Relaxed structures: GaAs/In0.625Al0.0625Ga0.3125As0.625P0.375 on GaAs(001)

Each layer is strained to the substrate's lattice, and an alloy is one quasirandom cell.

Bulk In0.625Al0.0625Ga0.3125As0.625P0.375, strained in its (001) plane (1 Al, 10 As, 5 Ga, 10 In and 6 P atoms), relaxed in r2SCAN+rVV10:
32
Lattice="7.9917 0 0 0 7.9917 0 0 0 12.0772" pbc="T T T"
Ga 4.04 4.032 0.74
In 7.96 4.072 0.781
In 4.033 7.958 0.813
In 7.957 7.898 0.863
As 2.107 4.113 2.216
As 5.895 4.008 2.331
P 2.003 7.867 2.33
P 5.991 7.979 2.44
In 1.984 1.988 3.711
Ga 5.992 1.984 3.724
Ga 2.051 6 3.748
Ga 5.945 6.008 3.757
As -0.001 5.914 5.145
P 3.997 6.004 5.079
As 4.092 1.983 5.195
As 7.882 2.089 5.261
Ga 7.946 4.04 6.728
In 4.029 4.075 6.692
In 4.034 7.906 6.715
In 7.948 7.962 6.768
As 1.913 4.015 8.172
As 6.068 4.123 8.296
As 2.027 7.982 8.305
As 5.958 7.869 8.427
In 5.943 2.035 9.848
In 2.062 2.042 9.851
In 2.008 5.958 9.895
Al 5.986 5.959 9.903
P 7.884 6.009 11.274
As 0.008 1.968 11.396
P 4.106 5.898 11.356
P 4.003 2.095 11.474

A superlattice of the two layers (1 Al, 39 As, 33 Ga, 14 In and 9 P atoms), relaxed in r2SCAN:
96
Lattice="7.9917 0 0 0 7.9917 0 0 0 35.0683" pbc="T T T"
Ga 4.008 4.054 0.646
Ga 7.977 4.016 0.656
Ga 4.007 7.935 0.671
Ga 7.979 7.971 0.655
As 1.999 4.004 2.056
As 5.99 4.023 2.086
As 1.994 7.983 2.065
As 5.997 7.964 2.094
Ga 2.003 2 3.473
Ga 5.989 2 3.476
Ga 1.994 5.991 3.49
Ga 5.997 5.992 3.527
As 0.001 2 4.892
As 3.995 1.999 4.902
As 0.009 5.991 4.922
As 3.987 5.992 4.918
Ga 0.003 0.005 6.321
Ga 3.994 0.003 6.326
Ga 0.003 3.99 6.324
Ga 3.994 3.992 6.33
As 1.996 0.003 7.743
As 5.997 0.001 7.739
As 1.995 3.992 7.746
As 5.998 3.994 7.743
Ga 1.995 1.997 9.161
Ga 5.998 1.996 9.161
Ga 1.995 5.994 9.161
Ga 5.998 5.994 9.161
As 0.003 1.993 10.587
As 3.995 1.999 10.567
As 0.001 5.999 10.591
As 3.996 5.991 10.573
Ga 0.004 0.002 12.022
Ga 3.994 0.004 11.979
Ga 0.003 3.993 12.001
Ga 3.995 3.991 11.989
As 2.025 0.003 13.426
As 5.97 0.009 13.413
As 2.006 3.991 13.418
As 5.988 3.984 13.406
Ga 5.976 1.999 14.849
Ga 2.031 5.99 14.837
Ga 5.968 5.99 14.804
Ga 2.021 2 14.854
As 0.001 1.964 16.218
As 7.978 6.018 16.158
As 4 2.057 16.314
As 4.019 5.936 16.282
Ga 4.019 4.011 17.781
In 7.972 4.019 17.776
In 4.015 7.978 17.909
In 7.971 7.955 17.875
As 5.906 4.001 19.343
As 2.091 4.086 19.264
P 1.98 7.892 19.402
P 6.012 7.99 19.477
In 1.978 1.994 20.802
Ga 5.995 1.99 20.771
Ga 2.038 5.996 20.785
Ga 5.956 6.006 20.786
P 3.999 6 22.111
As 7.988 5.913 22.2
As 4.103 1.985 22.256
As 7.869 2.093 22.332
In 4.031 4.082 23.749
Ga 7.942 4.045 23.79
In 4.036 7.898 23.766
In 7.945 7.958 23.831
As 1.911 4.018 25.232
As 6.068 4.13 25.361
As 2.028 7.985 25.367
As 5.956 7.868 25.493
In 2.058 2.048 26.919
In 5.953 2.039 26.912
In 2 5.959 26.96
Al 5.991 5.96 26.973
P 4.106 5.891 28.411
P 7.881 6.003 28.356
As 0.008 1.97 28.485
P 4.008 2.105 28.534
Ga 4.044 4.037 29.89
In 4.034 7.957 29.924
In 7.954 4.074 29.959
In 7.95 7.891 30.03
As 2.119 4.129 31.378
As 5.881 4.012 31.513
P 2.03 7.852 31.458
P 5.956 7.972 31.586
In 2.015 1.975 32.821
Ga 5.959 1.964 32.886
Ga 2.085 6.017 32.92
Ga 5.916 6.024 32.938
As 7.909 2 34.345
As 0.007 5.99 34.272
P 3.996 6.008 34.344
As 4.064 1.986 34.398
